Relaxed structures: Fm-3m SrCl2(111) on P63/mmc BaNiO3(10-10)

4 cells of SrCl2(111) on 3 of BaNiO3(10-10), with [10-1] along [0001]; the film is strained by −1.2% and −3.2% in the plane and +3.1% along its normal. The learned potential PET-MAD placed the film on the substrate, for up to three pairs of terminations. DFT then relaxed up to 6 Å on each side of the interface, with the rest of the substrate held and the rest of the film rigid, and the same atoms of each slab alone.

The interface (30 Ba, 40 Cl, 30 Ni, 90 O and 20 Sr atoms), relaxed in r2SCAN+rVV10:
210
Lattice="4.7635 0 0 0 16.8467 0 0 0 57.6" pbc="T T F"
O 3.574 0.001 6.681
Ba 3.57 2.812 6.689
O 3.574 5.616 6.681
Ba 3.57 8.428 6.689
O 3.574 11.232 6.681
Ba 3.57 14.043 6.689
O 1.194 1.274 7.41
O 1.194 4.341 7.411
O 1.194 6.89 7.41
O 1.194 9.957 7.411
O 1.194 12.506 7.41
O 1.194 15.572 7.411
Ni 0.009 0.002 8.092
Ni 2.378 0.001 8.093
Ni 0.009 5.617 8.092
Ni 2.378 5.617 8.093
Ni 0.009 11.233 8.092
Ni 2.378 11.232 8.093
O 3.577 1.259 8.824
O 3.576 4.358 8.823
O 3.577 6.875 8.824
O 3.576 9.973 8.823
O 3.577 12.49 8.824
O 3.576 15.589 8.823
O 1.195 0.002 9.56
O 1.195 5.618 9.56
O 1.195 11.233 9.56
Ba 1.188 2.808 9.801
Ba 1.188 8.423 9.801
Ba 1.188 14.039 9.801
Ba 3.573 0 11.397
Ba 3.573 5.616 11.397
Ba 3.573 11.231 11.397
O 3.573 2.808 11.576
O 3.573 8.423 11.576
O 3.573 14.039 11.576
O 1.191 1.559 12.297
O 1.191 4.057 12.297
O 1.191 7.175 12.297
O 1.191 9.672 12.297
O 1.191 12.79 12.297
O 1.191 15.288 12.297
Ni 0 2.808 13.018
Ni 2.382 2.808 13.018
Ni 0 8.423 13.018
Ni 2.382 8.423 13.018
Ni 0 14.039 13.018
Ni 2.382 14.039 13.018
O 3.573 1.559 13.739
O 3.573 4.057 13.739
O 3.573 7.175 13.739
O 3.573 9.672 13.739
O 3.573 12.79 13.739
O 3.573 15.288 13.739
O 1.191 2.808 14.46
O 1.191 8.423 14.46
O 1.191 14.039 14.46
Ba 1.191 0 14.639
Ba 1.191 5.616 14.639
Ba 1.191 11.231 14.639
Ba 3.573 2.808 16.26
Ba 3.573 8.423 16.26
Ba 3.573 14.039 16.26
O 3.573 0 16.439
O 3.573 5.616 16.439
O 3.573 11.231 16.439
O 1.191 1.249 17.16
O 1.191 4.367 17.16
O 1.191 6.864 17.16
O 1.191 9.982 17.16
O 1.191 12.48 17.16
O 1.191 15.598 17.16
Ni 0 0 17.881
Ni 2.382 0 17.881
Ni 0 5.616 17.881
Ni 2.382 5.616 17.881
Ni 0 11.231 17.881
Ni 2.382 11.231 17.881
O 3.573 1.249 18.602
O 3.573 4.367 18.602
O 3.573 6.864 18.602
O 3.573 9.982 18.602
O 3.573 12.48 18.602
O 3.573 15.598 18.602
O 1.191 0 19.323
O 1.191 5.616 19.323
O 1.191 11.231 19.323
Ba 1.191 2.808 19.502
Ba 1.191 8.423 19.502
Ba 1.191 14.039 19.502
Ba 3.573 0 21.123
Ba 3.573 5.616 21.123
Ba 3.573 11.231 21.123
O 3.573 2.808 21.302
O 3.573 8.423 21.302
O 3.573 14.039 21.302
O 1.191 1.559 22.023
O 1.191 4.057 22.023
O 1.191 7.175 22.023
O 1.191 9.672 22.023
O 1.191 12.79 22.023
O 1.191 15.288 22.023
Ni 0 2.808 22.744
Ni 2.382 2.808 22.744
Ni 0 8.423 22.744
Ni 2.382 8.423 22.744
Ni 0 14.039 22.744
Ni 2.382 14.039 22.744
O 3.573 1.559 23.465
O 3.573 4.057 23.465
O 3.573 7.175 23.465
O 3.573 9.672 23.465
O 3.573 12.79 23.465
O 3.573 15.288 23.465
O 1.191 2.808 24.186
O 1.191 8.423 24.186
O 1.191 14.039 24.186
Ba 1.167 0 24.396
Ba 1.198 5.618 24.4
Ba 1.196 11.228 24.398
Ba 3.561 2.811 25.968
Ba 3.602 8.422 25.972
Ba 3.54 14.034 25.966
O 3.42 0 26.201
O 3.652 5.617 26.195
O 3.673 11.228 26.19
O 1.04 1.25 26.927
O 1.271 4.362 26.918
O 1.272 6.863 26.929
O 1.293 9.98 26.919
O 1.292 12.477 26.915
O 1.038 15.6 26.924
Ni 2.238 -0.001 27.66
Ni 4.607 0.002 27.66
Ni 0.073 5.609 27.656
Ni 2.467 5.609 27.658
Ni 0.094 11.228 27.651
Ni 2.488 11.231 27.654
O 3.652 4.345 28.338
O 3.673 9.963 28.341
O 3.673 12.495 28.337
O 3.421 1.258 28.355
O 3.654 6.872 28.352
O 3.424 15.584 28.354
Ba 1.191 2.801 29.048
Ba 1.248 8.421 29.049
Ba 1.11 14.044 29.036
O 1.034 0.004 29.069
O 1.269 5.599 29.064
O 1.294 11.234 29.06
Cl 4.089 2.88 31.885
Cl 1.743 15.278 32.018
Cl 1.709 7.16 32.1
Cl 4.12 11.17 32.087
Sr 4.115 16.822 32.989
Sr 1.714 4.285 33.129
Sr 1.746 12.548 33.231
Sr 4.089 8.468 33.288
Cl 1.725 1.42 34.054
Cl 4.095 5.63 34.214
Cl 4.122 14.047 34.227
Cl 1.716 9.829 34.328
Cl 4.103 0.001 36.146
Cl 1.718 4.162 36.174
Cl 1.726 12.604 36.244
Cl 4.102 8.37 36.261
Sr 1.722 1.376 37.28
Sr 4.104 5.588 37.28
Sr 1.722 9.799 37.28
Sr 4.104 14.011 37.28
Cl 4.103 2.791 38.345
Cl 1.721 7.003 38.345
Cl 4.103 11.214 38.345
Cl 1.721 15.426 38.345
Cl 1.723 1.363 40.36
Cl 4.104 5.575 40.36
Cl 1.723 9.787 40.36
Cl 4.104 13.998 40.36
Sr 4.104 2.78 41.424
Sr 1.722 6.991 41.424
Sr 4.104 11.203 41.424
Sr 1.722 15.415 41.424
Cl 1.721 4.195 42.489
Cl 4.103 8.407 42.489
Cl 1.721 12.618 42.489
Cl 4.103 16.83 42.489
Cl 4.104 2.767 44.504
Cl 1.723 6.979 44.504
Cl 4.104 11.191 44.504
Cl 1.723 15.402 44.504
Sr 1.722 4.184 45.568
Sr 4.104 8.395 45.568
Sr 1.722 12.607 45.568
Sr 4.104 16.819 45.568
Cl 1.722 1.383 46.631
Cl 4.104 5.594 46.631
Cl 1.722 9.806 46.631
Cl 4.104 14.018 46.631
Cl 1.715 4.13 48.625
Cl 4.097 8.342 48.625
Cl 1.715 12.553 48.625
Cl 4.097 16.765 48.625
Sr 1.714 1.333 49.688
Sr 4.096 5.545 49.688
Sr 1.714 9.756 49.688
Sr 4.096 13.968 49.688
Cl 4.099 2.739 50.847
Cl 1.718 6.951 50.847
Cl 4.099 11.163 50.847
Cl 1.718 15.374 50.847

The strained slab of Fm-3m SrCl2(111) alone (40 Cl and 20 Sr atoms), relaxed in r2SCAN+rVV10:
60
Lattice="4.7635 0 0 0 16.8467 0 0 0 32" pbc="T T F"
Cl 4.095 2.799 6.574
Cl 1.714 7.014 6.576
Cl 4.095 11.22 6.576
Cl 1.715 15.433 6.576
Sr 1.711 4.202 7.741
Sr 4.095 8.414 7.742
Sr 1.712 12.626 7.741
Sr 4.095 16.837 7.741
Cl 1.715 1.406 8.807
Cl 4.094 5.616 8.806
Cl 1.714 9.831 8.809
Cl 4.095 14.041 8.805
Cl 1.714 4.174 10.797
Cl 4.095 8.384 10.799
Cl 1.714 12.599 10.797
Cl 4.095 16.808 10.799
Sr 1.713 1.372 11.859
Sr 4.095 5.583 11.859
Sr 1.713 9.795 11.859
Sr 4.095 14.007 11.859
Cl 4.094 2.787 12.924
Cl 1.712 6.999 12.924
Cl 4.094 11.21 12.924
Cl 1.712 15.422 12.924
Cl 1.714 1.359 14.939
Cl 4.096 5.571 14.939
Cl 1.714 9.783 14.939
Cl 4.096 13.994 14.939
Sr 4.095 2.776 16.003
Sr 1.713 6.987 16.003
Sr 4.095 11.199 16.003
Sr 1.713 15.411 16.003
Cl 1.712 4.191 17.068
Cl 4.094 8.402 17.068
Cl 1.712 12.614 17.068
Cl 4.094 16.826 17.068
Cl 4.096 2.763 19.083
Cl 1.714 6.975 19.083
Cl 4.096 11.186 19.083
Cl 1.714 15.398 19.083
Sr 1.713 4.179 20.147
Sr 4.095 8.391 20.147
Sr 1.713 12.603 20.147
Sr 4.095 16.814 20.147
Cl 1.714 1.379 21.21
Cl 4.095 5.59 21.21
Cl 1.714 9.802 21.21
Cl 4.095 14.014 21.21
Cl 1.706 4.126 23.204
Cl 4.088 8.337 23.204
Cl 1.706 12.549 23.204
Cl 4.088 16.761 23.204
Sr 1.706 1.329 24.267
Sr 4.087 5.54 24.267
Sr 1.706 9.752 24.267
Sr 4.087 13.964 24.267
Cl 4.09 2.735 25.426
Cl 1.709 6.947 25.426
Cl 4.09 11.158 25.426
Cl 1.709 15.37 25.426
